Relaxed surfaces of SiO2 (Im-3m)

Miller indices refer to the conventional cell with roughly a = 9.9 Å. A slab's termination, or an adsorbate's site, needn't be the most stable one. Unless it was free, the lattice is the bulk crystal's, which may come from another functional.

A (310) slab (64 O and 32 Si atoms), relaxed in r2SCAN with the first 40 atoms held:
96
Lattice="9.884 0 0 -4.942 15.628 0 0 0 26.2224" pbc="T T F"
Si 3.392 1.165 10.966
Si 6.492 1.165 10.966
O 4.942 0.763 11.167
Si -3.392 11.522 11.15
Si 3.392 11.522 11.15
O -3.075 13.093 11.34
O 3.075 13.093 11.34
O 2.471 0 11.548
O 7.413 0 11.548
O 3.075 2.535 11.757
O 6.809 2.535 11.757
Si 3.392 4.106 11.947
Si 6.492 4.106 11.947
O 4.942 14.865 11.93
Si -3.392 14.463 12.131
Si 3.392 14.463 12.131
O 4.942 4.307 12.348
O -3.075 10.731 12.521
O 3.075 10.731 12.521
O 2.471 4.688 13.111
O 7.413 4.688 13.111
O -3.075 14.274 13.702
O 3.075 14.274 13.702
O 0 5.07 13.875
Si 3.392 10.541 14.092
Si 6.492 10.541 14.092
Si -1.55 5.271 14.276
Si 1.55 5.271 14.276
O 4.942 10.14 14.292
O -1.867 6.842 14.465
O 1.867 6.842 14.465
O -2.471 9.377 14.674
O 2.471 9.377 14.674
O -3.075 11.912 14.883
O 3.075 11.912 14.883
O 0 8.613 15.056
Si -3.392 13.483 15.072
Si 3.392 13.483 15.072
Si -1.55 8.212 15.256
Si 1.55 8.212 15.256
O 7.79 1.748 6.895
O 5.062 1.839 7.454
Si 6.749 2.147 7.921
O -1.67 8.989 8.087
O 1.651 9.008 8.076
O 3.307 3.833 8.174
Si 3.859 2.361 8.273
O 6.524 3.763 8.292
O 2.5 6.367 8.447
O 7.383 6.336 8.464
O -0.003 6.898 8.572
Si -1.483 7.508 8.82
Si 1.46 7.533 8.808
O 4.955 5.731 8.965
Si 3.447 5.238 9.055
Si 6.468 5.152 9.06
O 6.721 1.414 9.404
O 3.145 1.453 9.354
Si -1.48 9.725 9.562
Si 1.474 9.741 9.558
O -0.005 10.374 9.748
O -2.525 10.865 9.966
O 2.525 10.871 9.963
O -1.604 8.244 10.314
O 1.608 8.253 10.301
O 3.036 4.869 10.563
O 6.844 4.943 10.616
O 4.943 11.342 10.762
O 4.943 13.663 15.46
O 1.902 4.434 15.606
O 7.978 4.508 15.66
O 3.338 1.133 15.909
O 6.55 1.124 15.921
O -2.525 14.139 16.256
O 2.525 14.134 16.26
O -0.005 14.631 16.474
Si -1.48 15.279 16.66
Si 1.474 15.264 16.665
O 1.779 7.963 16.819
O -1.797 7.924 16.868
Si 8.389 4.139 17.167
Si 1.526 4.225 17.162
O 0.013 3.645 17.257
Si 6.402 1.844 17.415
Si 3.459 1.868 17.402
O 4.939 2.479 17.651
O 2.441 3.04 17.758
O 7.442 3.01 17.775
O 1.582 5.614 17.93
Si -1.083 7.016 17.95
O -1.635 5.544 18.048
O 3.272 0.388 18.135
O 6.593 0.369 18.146
Si 1.807 7.229 18.301
O 0.12 7.538 18.769
O 2.848 7.629 19.328

A (310) slab (64 O and 32 Si atoms), relaxed in r2SCAN with the first 41 atoms held:
96
Lattice="9.884 0 0 -4.942 15.628 0 0 0 25.6318" pbc="T T F"
O -1.867 8.023 10.576
O 1.867 8.023 10.576
O 0 14.447 10.749
Si 1.55 4.29 10.966
Si 8.334 4.29 10.966
O 0 3.889 11.167
Si -1.55 14.647 11.15
Si 1.55 14.647 11.15
O 3.075 0.591 11.34
O 6.809 0.591 11.34
O 2.471 3.126 11.548
O 7.413 3.126 11.548
O 1.867 5.661 11.757
O 8.017 5.661 11.757
O 4.942 2.362 11.93
Si -1.55 7.232 11.947
Si 1.55 7.232 11.947
Si 3.392 1.961 12.131
Si 6.492 1.961 12.131
O 0 7.432 12.348
O -1.867 13.856 12.521
O 1.867 13.856 12.521
O -2.471 7.814 13.111
O 2.471 7.814 13.111
O 3.075 1.772 13.702
O 6.809 1.772 13.702
O 4.942 8.196 13.875
Si -1.55 13.667 14.092
Si 1.55 13.667 14.092
Si 3.392 8.396 14.276
Si 6.492 8.396 14.276
O 0 13.266 14.292
O -3.075 9.967 14.465
O 3.075 9.967 14.465
O -2.471 12.502 14.674
O 2.471 12.502 14.674
O -1.867 15.037 14.883
O 1.867 15.037 14.883
Si 3.392 0.981 15.072
Si 6.492 0.981 15.072
O 4.942 11.739 15.056
O 2.366 4.629 6.793
O 7.518 4.629 6.793
O 0 5.331 7.794
Si -1.605 5.315 8.01
Si 1.605 5.315 8.01
O -3.314 12.099 8.124
O 3.314 12.099 8.124
O -2.045 6.88 8.221
O 2.045 6.88 8.221
O -2.375 9.515 8.508
O 2.375 9.515 8.508
O 4.942 9.984 8.672
O 0 8.479 8.765
Si 3.463 10.621 8.87
Si 6.421 10.621 8.87
Si -1.569 8.202 8.993
Si 1.569 8.202 8.993
O 1.881 4.521 9.412
O 8.003 4.521 9.412
Si -3.473 12.845 9.591
Si 3.473 12.845 9.591
O 4.942 13.496 9.808
O -2.424 13.989 9.979
O 2.424 13.989 9.979
O -3.326 11.375 10.36
O 3.326 11.375 10.36
Si -3.396 11.337 15.223
Si 3.396 11.337 15.223
O 4.942 1.153 15.482
O 3.059 7.619 15.659
O 6.825 7.619 15.659
O 1.596 4.246 15.911
O 8.288 4.246 15.911
O 2.528 1.626 16.272
O 7.356 1.626 16.272
O 0 2.114 16.482
Si 1.475 2.76 16.655
Si 8.409 2.76 16.655
O -3.14 11.089 16.83
O 3.14 11.089 16.83
Si 3.404 7.335 17.195
Si 6.48 7.335 17.195
Si -1.469 4.972 17.398
Si 1.469 4.972 17.398
O 4.942 6.921 17.388
O 0 5.609 17.654
O 2.517 6.126 17.763
O 7.367 6.126 17.763
O 1.654 3.499 18.139
O 8.23 3.499 18.139
O 3.145 8.705 18.051
O 6.739 8.705 18.051
Si 3.438 10.286 18.187
Si 6.446 10.286 18.187
O 4.942 10.599 18.815
